Relaxed structures from a DFT study of the Si vacancy on Hf/Si-terminated CuAl2-type Hf2Si(101)

They can include metastable forms and reference structures, such as a clean host or a free molecule. Learned potentials proposed many of the starting structures, and made any amorphous part.

A slab (Hf40Si19), relaxed in r2SCAN with the first 24 atoms held:
59
Lattice="10.6177 0 0 2.5187 10.3146 0 0 0 24" pbc="T T F"
Hf 3.555 1.486 6.5
Hf 8.864 1.486 6.5
Hf 4.815 6.643 6.5
Hf 10.124 6.643 6.5
Si 0.901 0.708 6.879
Si 6.21 0.708 6.879
Si 2.161 5.865 6.879
Si 7.469 5.865 6.879
Hf 6.084 3.471 7.258
Hf 11.393 3.471 7.258
Hf 7.343 8.628 7.258
Hf 12.652 8.628 7.258
Hf 3.546 4.09 8.53
Hf 8.855 4.09 8.53
Hf 4.805 9.248 8.53
Hf 10.114 9.248 8.53
Si 2.16 1.696 8.909
Si 7.469 1.696 8.909
Si 3.42 6.854 8.909
Si 8.729 6.854 8.909
Hf 4.815 0.919 9.288
Hf 10.124 0.919 9.288
Hf 6.074 6.076 9.288
Hf 11.383 6.076 9.288
Hf 6.094 3.456 10.534
Hf 11.408 3.458 10.541
Hf 7.361 8.616 10.547
Hf 12.668 8.616 10.551
Si 3.44 2.712 10.942
Si 8.75 2.714 10.94
Si 10.008 7.865 10.947
Si 4.704 7.86 10.954
Hf 2.068 0.305 11.302
Hf 7.387 0.307 11.31
Hf 3.331 5.46 11.305
Hf 8.622 5.465 11.33
Hf 4.854 0.966 12.596
Hf 10.159 0.973 12.625
Hf 11.42 6.12 12.62
Hf 6.093 6.112 12.688
Si 4.73 3.712 12.937
Si 10.048 3.73 12.948
Si 5.995 8.883 12.931
Si 11.305 8.886 12.968
Hf 2.075 2.925 13.384
Hf 7.373 2.969 13.354
Hf 3.35 8.082 13.418
Hf 8.645 8.086 13.405
Hf 2.061 0.266 14.528
Hf 7.364 0.315 14.525
Hf 3.326 5.407 14.508
Hf 8.675 5.448 14.512
Si 11.293 4.708 15.068
Si 7.25 9.912 15.075
Si 12.528 9.88 15.079
Hf 4.54 2.295 15.186
Hf 9.837 2.344 15.24
Hf 11.143 7.458 15.238
Hf 5.842 7.607 15.231

A slab (Hf40Si19), relaxed in r2SCAN with the first 24 atoms held:
59
Lattice="10.6177 0 0 2.5187 10.3146 0 0 0 24" pbc="T T F"
Hf 3.555 1.486 6.5
Hf 8.864 1.486 6.5
Hf 4.815 6.643 6.5
Hf 10.124 6.643 6.5
Si 0.901 0.708 6.879
Si 6.21 0.708 6.879
Si 2.161 5.865 6.879
Si 7.469 5.865 6.879
Hf 6.084 3.471 7.258
Hf 11.393 3.471 7.258
Hf 7.343 8.628 7.258
Hf 12.652 8.628 7.258
Hf 3.546 4.09 8.53
Hf 8.855 4.09 8.53
Hf 4.805 9.248 8.53
Hf 10.114 9.248 8.53
Si 2.16 1.696 8.909
Si 7.469 1.696 8.909
Si 3.42 6.854 8.909
Si 8.729 6.854 8.909
Hf 4.815 0.919 9.288
Hf 10.124 0.919 9.288
Hf 6.074 6.076 9.288
Hf 11.383 6.076 9.288
Hf 6.097 3.463 10.501
Hf 7.362 8.617 10.541
Hf 11.416 3.459 10.557
Hf 12.663 8.617 10.555
Si 3.447 2.705 10.95
Si 8.767 2.706 10.913
Si 4.702 7.866 10.948
Si 10.004 7.866 10.959
Hf 2.079 0.316 11.31
Hf 7.361 0.31 11.334
Hf 3.321 5.47 11.291
Hf 8.622 5.467 11.341
Hf 10.157 0.96 12.627
Hf 11.424 6.128 12.637
Hf 4.817 0.961 12.701
Hf 6.092 6.118 12.693
Si 4.732 3.73 12.882
Si 5.99 8.87 12.909
Si 10.055 3.727 12.982
Si 11.283 8.895 12.977
Hf 7.357 2.953 13.23
Hf 2.106 2.917 13.404
Hf 3.333 8.087 13.393
Hf 8.609 8.078 13.385
Hf 2.116 0.247 14.526
Hf 3.345 5.433 14.505
Hf 7.431 0.378 14.588
Hf 8.595 5.371 14.607
Si 11.291 4.741 15.074
Si 12.565 9.879 15.084
Hf 4.832 2.641 15.23
Hf 5.795 7.663 15.188
Hf 9.955 2.325 15.316
Hf 11.097 7.509 15.259
Si 7.465 2.885 15.907

A slab (Hf40Si19), relaxed in r2SCAN with the first 24 atoms held:
59
Lattice="10.6177 0 0 2.5187 10.3146 0 0 0 24" pbc="T T F"
Hf 3.555 1.486 6.5
Hf 8.864 1.486 6.5
Hf 4.815 6.643 6.5
Hf 10.124 6.643 6.5
Si 0.901 0.708 6.879
Si 6.21 0.708 6.879
Si 2.161 5.865 6.879
Si 7.469 5.865 6.879
Hf 6.084 3.471 7.258
Hf 11.393 3.471 7.258
Hf 7.343 8.628 7.258
Hf 12.652 8.628 7.258
Hf 3.546 4.09 8.53
Hf 8.855 4.09 8.53
Hf 4.805 9.248 8.53
Hf 10.114 9.248 8.53
Si 2.16 1.696 8.909
Si 7.469 1.696 8.909
Si 3.42 6.854 8.909
Si 8.729 6.854 8.909
Hf 4.815 0.919 9.288
Hf 10.124 0.919 9.288
Hf 6.074 6.076 9.288
Hf 11.383 6.076 9.288
Hf 6.1 3.456 10.54
Hf 11.404 3.457 10.495
Hf 7.359 8.616 10.558
Hf 12.682 8.62 10.562
Si 3.457 2.71 10.912
Si 8.749 2.719 10.938
Si 4.702 7.849 10.979
Si 10.014 7.867 10.958
Hf 2.077 0.3 11.297
Hf 7.389 0.323 11.311
Hf 3.306 5.462 11.334
Hf 8.61 5.475 11.322
Hf 4.848 0.957 12.594
Hf 10.159 0.982 12.586
Hf 6.09 6.102 12.717
Hf 11.403 6.132 12.686
Si 10.041 3.725 12.899
Si 11.313 8.906 12.938
Si 4.72 3.704 12.956
Si 5.984 8.884 12.96
Hf 2.03 2.944 13.217
Hf 7.389 2.978 13.356
Hf 8.661 8.09 13.428
Hf 3.333 8.053 13.464
Hf 7.397 0.323 14.526
Hf 8.714 5.444 14.476
Hf 2.097 0.35 14.616
Hf 3.255 5.306 14.567
Si 7.268 9.922 15.082
Si 12.591 9.989 15.085
Hf 10.094 2.421 15.225
Hf 5.872 7.601 15.249
Hf 11.2 7.655 15.239
Hf 4.64 2.304 15.251
Si 2.156 2.837 15.895
